Relaxed structures from a DFT study of C on Si's site next to a vacancy of Si in Si (Fd-3m)

They can include metastable forms and reference structures, such as a clean host or a free molecule. Learned potentials proposed many of the starting structures, and made any amorphous part.

A periodic cell (CSi254, charge +1, net moment 1 μB), relaxed in DD-r2SCAN (8.5% exact exchange):
255
Lattice="-10.8755 10.8755 10.8755 10.8755 -10.8755 10.8755 10.8755 10.8755 -10.8755" pbc="T T T"
Si 9.517 9.52 -9.511
Si 10.874 8.156 -8.154
Si 8.155 10.88 -8.153
Si 9.512 6.794 -6.794
Si 6.798 9.518 -6.793
Si 10.873 5.436 -5.434
Si 8.154 8.155 -5.434
Si 5.451 10.878 -5.423
Si 9.509 4.077 -4.076
Si 14.955 4.099 -4.057
Si 6.796 6.791 -4.076
Si 12.235 6.798 -4.074
Si 4.091 9.515 -4.069
Si 9.517 9.517 -4.074
Si 6.817 12.237 -4.057
Si 10.871 2.737 -2.705
Si 16.319 2.725 -2.718
Si 8.159 5.441 -2.712
Si 13.599 5.477 -2.682
Si 5.456 8.153 -2.705
Si 10.88 8.162 -2.718
Si 2.723 10.873 -2.718
Si 8.196 10.881 -2.682
Si 5.443 13.6 -2.719
Si 2.721 16.314 -2.72
Si 14.956 1.363 -1.362
Si 6.794 4.075 -1.369
Si 4.08 6.776 -1.38
Si 1.361 9.512 -1.361
Si 4.081 12.238 -1.362
Si 1.357 20.39 -1.355
Si 12.238 4.106 -1.335
Si 9.526 6.807 -1.35
Si 6.825 9.52 -1.335
Si 0.001 0.002 0.004
Si 16.314 0.005 -0.001
Si 2.719 2.718 -0.004
Si 8.156 2.725 -0.005
Si 13.594 2.723 0.001
Si 5.443 5.438 -0.005
Si 10.88 5.481 0.038
Si 2.721 8.143 -0.014
Si 8.2 8.162 0.039
Si 0.003 10.87 0.003
Si 5.442 10.876 0.001
Si 2.723 13.595 -0.001
Si 0.003 16.31 0.012
Si 1.358 6.788 1.347
Si 4.086 -1.363 1.361
Si 14.954 -1.36 1.359
Si 1.355 1.368 1.362
Si 6.8 1.362 1.356
Si 12.231 1.357 1.351
Si 17.675 1.363 1.357
Si 4.08 4.081 1.357
Si 9.523 4.087 1.364
Si 14.955 4.082 1.359
Si 6.806 6.805 1.364
Si 12.258 6.867 1.424
Si -1.361 9.515 1.361
Si 4.076 9.512 1.351
Si 9.588 9.539 1.426
Si 1.359 12.236 1.359
Si 6.801 12.236 1.359
Si -1.355 14.953 1.367
Si 4.081 14.957 1.357
Si 1.363 17.674 1.364
Si 16.311 -2.716 2.725
Si 2.719 0 2.717
Si 8.155 -0.003 2.715
Si 13.594 0.002 2.719
Si -0.015 2.733 2.717
Si 5.438 2.72 2.715
Si 10.877 2.715 2.717
Si 16.312 2.723 2.719
Si 2.715 5.437 2.715
Si 8.157 5.438 2.716
Si 13.592 5.438 2.722
Si -0.001 8.152 2.715
Si 5.434 8.158 2.717
Si 2.72 10.876 2.719
Si 8.156 10.873 2.722
Si 0.003 13.592 2.725
Si 5.442 13.594 2.719
Si 2.723 16.312 2.722
Si 10.883 8.161 2.847
Si 14.953 -4.08 4.08
Si 1.359 -1.359 4.08
Si 6.798 -1.363 4.077
Si 12.235 -1.361 4.078
Si -1.369 1.372 4.08
Si 4.078 1.36 4.079
Si 9.517 1.355 4.075
Si 14.962 1.357 4.082
Si 1.355 4.08 4.077
Si 6.797 4.079 4.084
Si 12.233 4.074 4.08
Si -1.364 6.798 4.078
Si 4.073 6.799 4.075
Si 9.505 6.786 4.131
Si 1.357 9.516 4.078
Si 6.793 9.514 4.08
Si -1.361 12.234 4.08
Si 4.076 12.243 4.082
Si 1.361 14.955 4.082
Si 2.723 -2.724 5.439
Si 8.154 -2.722 5.439
Si 13.599 -2.72 5.443
Si -0.005 0.005 5.439
Si 5.435 -0.006 5.435
Si 10.874 -0.003 5.439
Si -2.733 2.737 5.442
Si 2.713 2.717 5.435
Si 8.152 2.707 5.434
Si 13.596 2.716 5.436
Si -0.004 5.436 5.439
Si 5.426 5.434 5.434
Si -2.721 8.162 5.433
Si 2.716 8.156 5.439
Si 13.463 8.164 5.429
Si 10.877 10.753 5.437
Si -0.001 10.88 5.443
Si 5.434 10.878 5.436
Si -2.73 13.591 5.434
Si 10.856 5.399 5.457
Si 8.118 8.138 5.456
Si 2.721 13.609 5.452
Si -4.14 12.224 6.736
Si 6.796 -4.08 6.804
Si 12.235 -4.082 6.797
Si 4.077 -1.361 6.799
Si 9.512 -1.363 6.801
Si 1.357 1.359 6.799
Si 6.795 1.352 6.792
Si 12.238 1.355 6.796
Si -1.362 4.078 6.804
Si 4.07 4.077 6.792
Si 9.5 4.053 6.813
Si 14.949 4.087 6.79
Si -4.089 6.807 6.787
Si 1.355 6.794 6.8
Si 6.772 6.782 6.813
Si 12.183 6.787 6.807
Si -1.364 9.517 6.796
Si 4.073 9.52 6.796
Si 9.504 9.463 6.809
Si 1.358 12.248 6.807
Si 6.805 12.231 6.79
Si 13.599 -5.474 8.118
Si 5.445 2.727 8.141
Si -5.477 8.162 8.113
Si -2.756 10.881 8.117
Si -5.445 13.587 8.138
Si 8.159 -5.444 8.154
Si 5.433 -2.715 8.167
Si 10.873 -2.722 8.159
Si 2.723 0.005 8.158
Si 8.151 0 8.162
Si 0.003 2.715 8.168
Si 10.879 2.707 8.161
Si -2.726 5.441 8.154
Si 2.719 5.433 8.162
Si 8.151 5.433 8.162
Si 10.857 8.138 8.195
Si -0.004 8.155 8.159
Si 5.426 8.16 8.16
Si 2.715 10.88 8.158
Si 8.156 10.879 8.157
Si 6.794 -6.787 9.519
Si 12.238 -6.821 9.489
Si 9.509 -4.08 9.517
Si 1.362 -1.356 9.517
Si 6.787 -1.357 9.526
Si 4.092 1.374 9.5
Si 9.521 1.352 9.518
Si -4.069 4.075 9.519
Si 1.361 4.069 9.526
Si 6.795 4.077 9.518
Si 12.229 4.079 9.516
Si -6.802 6.805 9.507
Si -1.362 6.791 9.517
Si 4.07 6.802 9.517
Si 9.5 6.782 9.541
Si -4.104 9.52 9.488
Si 1.355 9.518 9.515
Si 6.797 9.511 9.516
Si -6.797 12.236 9.512
Si -1.381 12.237 9.496
Si 4.067 -4.017 9.578
Si -1.299 1.349 9.578
Si 8.156 -8.151 10.87
Si 10.871 -5.451 10.858
Si 5.43 -5.419 10.883
Si 8.145 -2.715 10.88
Si 5.436 0.03 10.877
Si -2.7 2.712 10.883
Si 2.748 2.718 10.877
Si 8.172 2.727 10.868
Si -5.433 5.438 10.87
Si 0.003 5.427 10.879
Si 5.445 5.454 10.868
Si -8.155 8.158 10.879
Si -2.733 8.153 10.857
Si 2.713 8.16 10.878
Si 8.153 8.16 10.887
Si -5.439 10.876 10.871
Si -0.015 10.878 10.862
Si 2.724 -2.603 10.961
Si 0.116 0.006 10.961
Si 9.494 -6.777 12.233
Si 6.735 -4.017 12.246
Si 6.813 1.374 12.221
Si -1.299 4.017 12.246
Si 4.092 4.095 12.221
Si -4.059 6.776 12.233
Si 1.357 6.796 12.236
Si 6.795 6.802 12.243
Si -1.37 9.515 12.222
Si 3.95 -1.085 12.363
Si 1.634 1.232 12.363
C 3.039 0.321 13.273
Si 8.12 -5.398 13.589
Si 5.352 -2.603 13.589
Si 8.155 0.005 13.59
Si 0.116 2.634 13.588
Si 5.436 2.718 13.565
Si -2.68 5.402 13.589
Si 2.723 5.437 13.59
Si 8.151 5.433 13.594
Si -5.424 8.143 13.592
Si -0.006 8.156 13.59
Si 3.95 1.232 14.679
Si 4.012 -4.008 14.931
Si -1.29 1.295 14.93
Si 6.772 -6.769 14.95
Si 6.795 -1.356 14.951
Si -4.051 4.054 14.95
Si 1.362 4.078 14.951
Si 6.787 4.069 14.952
Si -6.785 6.788 14.955
Si -1.359 6.794 14.953
Si 5.352 0.006 16.197
Si 2.725 2.635 16.197
Si 5.399 -5.395 16.308
Si -2.677 2.682 16.309
Si -5.42 5.425 16.317
Si 0.004 5.437 16.309
Si 5.434 5.427 16.31
Si 4.011 -1.337 17.601
Si 1.383 1.296 17.604
Si 4.067 4.017 17.612
Si -1.35 4.069 17.663
Si 2.716 -0.003 19.032
Si 0.004 2.682 18.99
Si -1.352 1.356 20.383

A periodic cell (CSi254), relaxed in DD-r2SCAN (8.5% exact exchange):
255
Lattice="-10.8755 10.8755 10.8755 10.8755 -10.8755 10.8755 10.8755 10.8755 -10.8755" pbc="T T T"
Si 9.521 9.513 -9.511
Si 10.87 8.146 -8.147
Si 8.164 10.87 -8.146
Si 14.947 6.797 -6.793
Si 6.823 9.512 -6.768
Si 12.234 9.513 -6.788
Si 10.877 5.443 -5.418
Si 16.309 5.437 -5.437
Si 8.198 8.159 -5.391
Si 5.458 10.874 -5.417
Si 14.955 4.084 -4.063
Si 6.808 6.794 -4.072
Si 4.084 9.517 -4.071
Si 6.827 12.232 -4.052
Si 12.248 6.805 -4.046
Si 9.586 9.512 -4.005
Si 10.869 2.723 -2.72
Si 8.174 5.445 -2.711
Si 13.606 5.452 -2.687
Si 5.446 8.156 -2.715
Si 2.719 10.873 -2.711
Si 8.208 10.879 -2.671
Si 5.442 13.606 -2.728
Si 10.989 8.176 -2.6
Si 17.694 4.03 -1.381
Si 1.362 4.081 -1.353
Si 6.802 4.074 -1.372
Si 12.238 4.081 -1.351
Si 4.081 6.796 -1.359
Si 1.356 9.518 -1.351
Si 6.809 9.517 -1.353
Si 4.08 12.245 -1.364
Si 9.545 6.805 -1.343
Si 5.441 0.006 -0.004
Si 2.722 2.718 0.001
Si 8.165 2.73 -0.005
Si 13.591 2.707 0.001
Si 19.042 2.697 0.004
Si -0.001 5.437 0.004
Si 5.443 5.433 -0.004
Si 16.343 5.369 -0.03
Si 10.915 5.466 0.017
Si 2.717 8.154 0.004
Si 8.17 8.16 0.006
Si 5.441 10.881 -0.003
Si 2.714 13.608 -0.012
Si 4.08 -1.354 1.36
Si 12.224 1.349 1.351
Si 17.675 1.348 1.366
Si 1.357 1.363 1.362
Si 6.802 1.369 1.358
Si 4.08 4.08 1.361
Si 9.537 4.095 1.36
Si 14.953 4.063 1.36
Si 1.355 6.797 1.366
Si 6.806 6.798 1.355
Si 12.304 6.824 1.391
Si 4.078 9.521 1.357
Si 9.533 9.515 1.366
Si 1.354 12.244 1.356
Si 6.803 12.236 1.359
Si 4.076 14.956 1.357
Si 1.361 17.676 1.36
Si 5.434 -2.721 2.721
Si 10.873 -2.714 2.714
Si 16.326 -2.715 2.731
Si 2.718 0.003 2.725
Si 8.149 -0.002 2.718
Si 13.597 -0.002 2.716
Si -0.008 2.723 2.724
Si 5.45 2.733 2.723
Si 10.866 2.705 2.718
Si 16.312 2.707 2.722
Si 2.716 5.435 2.724
Si 13.573 5.392 2.74
Si 8.196 5.474 2.72
Si -0.014 8.159 2.716
Si 5.44 8.157 2.712
Si 10.973 8.254 2.721
Si 2.712 10.879 2.719
Si 8.166 10.88 2.719
Si -0.017 13.591 2.721
Si 5.436 13.594 2.715
Si 2.713 16.31 2.721
Si 14.922 6.824 4.009
Si 9.51 -4.069 4.076
Si 14.957 -4.074 4.081
Si 6.788 -1.358 4.081
Si 12.237 -1.36 4.076
Si 14.962 1.349 4.089
Si -1.355 1.357 4.092
Si 4.081 1.369 4.084
Si 9.506 1.354 4.08
Si 12.221 4.046 4.092
Si 1.352 4.078 4.088
Si 6.819 4.103 4.076
Si 17.664 4.081 4.075
Si -1.392 6.805 4.065
Si 4.077 6.8 4.077
Si 9.581 6.856 4.066
Si 1.35 9.513 4.079
Si 6.802 9.516 4.069
Si -1.393 12.219 4.064
Si 4.075 12.239 4.08
Si 1.35 14.953 4.086
Si 6.791 14.957 4.076
Si -1.371 17.656 4.091
Si -2.838 8.176 5.324
Si 10.866 -5.417 5.447
Si 8.153 -2.714 5.438
Si 13.599 -2.714 5.44
Si 5.435 0.004 5.446
Si 10.878 0.001 5.435
Si -2.718 2.723 5.444
Si 8.156 2.727 5.44
Si 13.595 2.705 5.447
Si -0.02 5.443 5.436
Si 5.441 5.445 5.437
Si 10.883 5.449 5.43
Si 2.709 8.146 5.443
Si 8.171 8.164 5.428
Si -0.022 10.875 5.426
Si 5.435 10.867 5.428
Si -2.742 13.587 5.425
Si 2.714 13.599 5.446
Si 8.144 13.602 5.443
Si -5.435 16.311 5.437
Si 2.721 -2.716 5.451
Si 0.012 0 5.46
Si 2.717 2.716 5.455
Si 12.247 6.856 6.732
Si -1.433 9.512 6.727
Si -4.149 12.214 6.714
Si 9.517 -6.796 6.796
Si 6.801 -4.086 6.794
Si 12.237 -4.069 6.803
Si 4.085 -1.361 6.814
Si 9.52 -1.357 6.793
Si 1.373 1.344 6.83
Si 6.792 1.368 6.805
Si 12.233 1.354 6.807
Si -1.355 4.072 6.808
Si 4.078 4.086 6.801
Si 9.519 4.09 6.794
Si 14.953 4.095 6.776
Si -4.095 6.805 6.768
Si 1.346 6.78 6.809
Si 6.806 6.805 6.788
Si 4.073 9.512 6.792
Si 9.533 9.521 6.78
Si 1.346 12.233 6.793
Si 6.794 12.222 6.789
Si -1.371 14.947 6.792
Si 8.163 0.008 8.15
Si -2.727 5.445 8.139
Si 13.593 5.474 8.117
Si -5.444 8.16 8.143
Si -0.047 8.159 8.115
Si 10.885 8.164 8.142
Si -2.767 10.879 8.105
Si 2.708 10.87 8.149
Si 8.167 10.875 8.146
Si -5.441 13.587 8.135
Si 5.434 13.572 8.147
Si 10.87 -8.149 8.169
Si 8.158 -5.446 8.155
Si 13.593 -5.44 8.153
Si 5.449 -2.732 8.158
Si 10.875 -2.714 8.16
Si 2.744 -0.012 8.205
Si 0.012 2.711 8.179
Si 5.435 2.732 8.169
Si 10.873 2.727 8.157
Si 2.709 5.412 8.187
Si 8.159 5.447 8.154
Si 5.439 8.157 8.15
Si 9.519 -4.086 9.512
Si 6.811 -1.37 9.502
Si 4.087 1.365 9.545
Si 9.508 1.368 9.521
Si -4.066 4.074 9.511
Si 6.797 4.094 9.516
Si 12.237 4.103 9.494
Si -6.793 6.798 9.507
Si -1.366 6.794 9.505
Si 4.074 6.8 9.513
Si 9.525 6.805 9.507
Si -9.507 9.516 9.511
Si -4.085 9.517 9.504
Si 1.33 9.512 9.49
Si 6.804 9.513 9.509
Si -6.797 12.236 9.51
Si -1.387 12.232 9.486
Si 4.071 12.223 9.514
Si 9.524 12.222 9.519
Si 4.126 -4.084 9.562
Si -1.277 1.339 9.587
Si 1.371 4.026 9.576
Si 1.559 -1.378 9.72
Si 5.483 0.01 10.83
Si 8.155 -2.732 10.864
Si 10.867 0.004 10.878
Si -2.698 2.712 10.879
Si 8.144 2.732 10.878
Si -5.434 5.433 10.87
Si 0.001 5.436 10.873
Si 5.436 5.449 10.877
Si 10.876 5.445 10.872
Si -8.15 8.157 10.873
Si -2.724 8.156 10.867
Si 2.706 8.161 10.863
Si 8.163 8.157 10.874
Si -10.866 10.867 10.878
Si -0.021 10.874 10.855
Si 5.442 10.87 10.871
Si 0.118 -0.008 11
Si 2.722 2.647 10.981
Si 3.045 -2.724 11.161
Si 9.501 -6.791 12.233
Si 6.751 -4.084 12.187
Si 9.499 -1.361 12.228
Si 6.768 1.365 12.226
Si -1.348 4.075 12.236
Si 4.077 4.09 12.236
Si 9.512 4.086 12.235
Si -4.079 6.796 12.232
Si 1.356 6.801 12.231
Si 6.8 6.8 12.239
Si -1.368 9.517 12.229
Si 4.081 9.513 12.232
Si 1.496 1.242 12.507
Si 5.152 -2.724 13.268
Si 8.124 -5.424 13.583
Si 8.108 -0.012 13.569
Si 5.332 2.647 13.591
Si 0.008 2.727 13.621
Si -2.716 5.435 13.596
Si 2.716 5.447 13.597
Si 8.126 5.412 13.604
C 2.4 0.328 13.913
Si 6.593 -1.378 14.754
Si 1.497 -1.091 14.816
Si 3.806 1.242 14.817
Si 6.737 4.026 14.942
Si -1.369 1.377 14.963
Si 1.346 4.106 14.967
Si 2.717 -2.622 16.216
Si 5.313 -0.008 16.195
Si 5.42 -5.41 16.274
Si 0.011 0.029 16.302
Si 2.692 2.727 16.305
Si 4.071 -1.36 17.655
Si 1.35 1.377 17.682
Si 4.077 4.075 17.661
Si 2.719 0.004 19.022

A periodic cell (CSi254, charge -1, net moment 1 μB), relaxed in DD-r2SCAN (8.5% exact exchange):
255
Lattice="-10.8755 10.8755 10.8755 10.8755 -10.8755 10.8755 10.8755 10.8755 -10.8755" pbc="T T T"
Si 9.522 9.512 -9.513
Si 10.869 8.145 -8.147
Si 8.165 10.869 -8.145
Si 14.947 6.797 -6.792
Si 6.824 9.51 -6.767
Si 12.234 9.513 -6.787
Si 10.877 5.443 -5.417
Si 8.201 8.16 -5.387
Si 5.459 10.874 -5.416
Si 14.955 4.086 -4.062
Si 6.807 6.792 -4.073
Si 4.084 9.515 -4.071
Si 12.247 6.806 -4.044
Si 9.59 9.512 -3.999
Si 6.828 12.232 -4.05
Si 10.869 2.723 -2.72
Si 2.719 5.44 -2.717
Si 8.175 5.446 -2.71
Si 13.607 5.454 -2.685
Si 5.448 8.157 -2.713
Si 2.72 10.873 -2.711
Si 8.211 10.882 -2.666
Si 5.442 13.608 -2.729
Si 10.997 8.178 -2.591
Si 17.696 4.026 -1.383
Si 1.36 4.08 -1.356
Si 6.801 4.073 -1.374
Si 12.237 4.081 -1.352
Si 4.08 6.8 -1.355
Si 1.356 9.518 -1.351
Si 6.813 9.517 -1.351
Si 4.081 12.245 -1.365
Si 9.547 6.806 -1.341
Si 5.439 0.007 -0.007
Si 2.723 2.717 -0.002
Si 8.167 2.733 -0.004
Si 13.591 2.707 0
Si 19.044 2.694 0.003
Si 0 5.436 0.003
Si 5.444 5.434 -0.004
Si 16.346 5.364 -0.033
Si 10.92 5.47 0.019
Si 2.718 8.158 0.008
Si 8.177 8.164 0.011
Si 5.444 10.883 -0.002
Si 2.714 13.609 -0.012
Si 4.077 -1.351 1.358
Si 12.224 1.349 1.351
Si 17.675 1.347 1.366
Si 1.356 1.364 1.36
Si 6.802 1.37 1.356
Si 4.08 4.08 1.359
Si 9.539 4.099 1.36
Si 14.953 4.063 1.36
Si 1.354 6.797 1.366
Si 6.809 6.799 1.355
Si 12.307 6.83 1.393
Si 4.08 9.524 1.36
Si 9.548 9.515 1.367
Si 1.353 12.245 1.356
Si 6.81 12.234 1.36
Si 4.078 14.955 1.357
Si 1.361 17.676 1.359
Si 5.43 -2.718 2.719
Si 16.325 -2.718 2.733
Si 2.716 0.005 2.725
Si 8.149 -0.003 2.717
Si 13.595 -0.003 2.718
Si -0.009 2.724 2.723
Si 5.45 2.733 2.723
Si 10.866 2.707 2.718
Si 16.313 2.707 2.722
Si 2.717 5.434 2.724
Si 13.573 5.393 2.74
Si 8.199 5.479 2.723
Si -0.015 8.159 2.716
Si 5.443 8.158 2.713
Si 10.993 8.265 2.734
Si 2.713 10.881 2.721
Si 8.179 10.882 2.721
Si -0.02 13.591 2.721
Si 5.44 13.593 2.715
Si 2.713 16.31 2.721
Si 9.511 -4.071 4.078
Si 14.955 -4.08 4.079
Si 6.788 -1.358 4.081
Si 12.237 -1.362 4.076
Si 14.962 1.349 4.089
Si -1.355 1.357 4.093
Si 4.081 1.369 4.085
Si 9.506 1.354 4.08
Si 12.22 4.048 4.093
Si 1.352 4.077 4.089
Si 6.82 4.105 4.075
Si 17.665 4.081 4.076
Si -1.394 6.806 4.066
Si 4.078 6.8 4.076
Si 9.588 6.864 4.063
Si 1.349 9.513 4.079
Si 6.809 9.517 4.067
Si -1.398 12.218 4.063
Si 4.077 12.24 4.081
Si 1.349 14.953 4.086
Si 6.793 14.956 4.078
Si -1.373 17.655 4.091
Si -2.847 8.178 5.316
Si 10.871 -5.423 5.442
Si 8.154 -2.715 5.437
Si 13.599 -2.718 5.44
Si 5.435 0.004 5.447
Si 10.879 0 5.434
Si -2.718 2.723 5.444
Si 8.157 2.727 5.44
Si 13.595 2.707 5.447
Si -0.021 5.443 5.436
Si 5.44 5.445 5.439
Si 10.882 5.453 5.431
Si 2.709 8.145 5.444
Si 8.175 8.167 5.431
Si -0.025 10.875 5.425
Si 5.439 10.866 5.427
Si -2.747 13.587 5.425
Si 2.714 13.6 5.446
Si 8.151 13.596 5.437
Si -5.438 16.308 5.44
Si 5.434 16.311 5.437
Si 2.722 -2.716 5.453
Si 0.013 0 5.463
Si 2.717 2.715 5.457
Si 12.25 6.864 6.726
Si -1.439 9.512 6.723
Si -4.158 12.211 6.707
Si 6.801 -4.086 6.793
Si 12.235 -4.071 6.802
Si 4.085 -1.361 6.817
Si 9.52 -1.357 6.793
Si 1.374 1.343 6.835
Si 6.792 1.37 6.805
Si 12.233 1.354 6.806
Si -1.354 4.071 6.811
Si 4.077 4.086 6.804
Si 9.52 4.092 6.793
Si 14.953 4.099 6.774
Si -4.097 6.806 6.766
Si 1.346 6.78 6.81
Si 6.807 6.806 6.787
Si 4.074 9.512 6.791
Si 9.529 9.532 6.784
Si 1.344 12.232 6.792
Si 6.796 12.223 6.787
Si -1.373 14.946 6.791
Si 8.164 0.008 8.149
Si -2.728 5.446 8.138
Si 13.59 5.479 8.114
Si -5.449 8.164 8.136
Si -0.051 8.16 8.112
Si 10.882 8.167 8.138
Si -2.772 10.882 8.102
Si 2.707 10.869 8.148
Si -5.444 13.59 8.131
Si 5.435 13.57 8.144
Si 10.876 -8.155 8.162
Si 8.16 -5.448 8.153
Si 5.451 -2.734 8.159
Si 10.876 -2.715 8.159
Si 2.747 -0.012 8.21
Si 0.012 2.711 8.184
Si 5.435 2.73 8.171
Si 10.873 2.727 8.156
Si 2.705 5.409 8.192
Si 8.159 5.447 8.154
Si 5.438 8.155 8.152
Si 8.161 10.872 8.152
Si 9.519 -4.086 9.512
Si 6.812 -1.369 9.501
Si 9.508 1.37 9.521
Si -4.064 4.073 9.512
Si 6.796 4.095 9.517
Si 12.238 4.105 9.493
Si -6.793 6.799 9.504
Si -1.365 6.792 9.506
Si 4.075 6.797 9.514
Si 9.526 6.806 9.506
Si -9.505 9.517 9.504
Si -4.087 9.517 9.5
Si 1.329 9.51 9.489
Si 6.8 9.514 9.513
Si -6.799 12.234 9.503
Si -1.388 12.232 9.485
Si 4.071 12.223 9.513
Si 4.127 -4.083 9.567
Si -1.27 1.335 9.596
Si 4.088 1.366 9.55
Si 1.374 4.02 9.585
Si 1.568 -1.378 9.734
Si 5.481 0.003 10.832
Si 8.154 -2.734 10.862
Si 10.866 0.004 10.878
Si -2.693 2.715 10.881
Si 8.142 2.73 10.878
Si -5.434 5.434 10.869
Si -0.002 5.432 10.876
Si 5.431 5.442 10.882
Si 10.874 5.444 10.873
Si -8.152 8.158 10.87
Si -2.726 8.156 10.865
Si 2.704 8.158 10.864
Si 8.161 8.155 10.875
Si -10.865 10.866 10.874
Si -0.022 10.874 10.854
Si 5.438 10.868 10.875
Si 0.138 0.003 11.012
Si 2.71 2.627 10.993
Si 3.069 -2.721 11.18
Si 9.499 -6.79 12.234
Si 6.746 -4.083 12.185
Si 9.496 -1.361 12.228
Si 6.762 1.366 12.225
Si -1.351 4.078 12.247
Si 4.076 4.075 12.237
Si 9.509 4.085 12.236
Si -4.083 6.8 12.233
Si 1.358 6.795 12.233
Si 6.799 6.797 12.238
Si -1.367 9.515 12.229
Si 4.078 9.511 12.235
Si 1.522 1.215 12.55
Si 5.133 -2.721 13.244
Si 8.122 -5.422 13.581
Si 8.102 -0.013 13.566
Si 5.32 2.627 13.603
Si 0.021 2.716 13.597
Si -2.721 5.44 13.594
Si 2.714 5.435 13.599
Si 8.121 5.409 13.607
Si -0.002 8.158 13.589
C 2.443 0.283 13.87
Si 6.579 -1.378 14.746
Si 1.522 -1.049 14.791
Si 3.763 1.215 14.791
Si 4.044 -4.045 14.882
Si 6.728 4.02 14.939
Si -1.352 1.379 14.964
Si 1.344 4.091 14.969
Si 2.703 -2.611 16.196
Si 5.301 0.003 16.175
Si 5.418 -5.405 16.268
Si 0.022 0.005 16.291
Si 2.716 2.716 16.292
Si 4.07 -1.36 17.64
Si 1.349 1.379 17.665
Si -1.358 4.078 17.671
Si 4.066 4.078 17.664
Si 2.717 0.006 19.01
Si -1.349 1.347 20.392
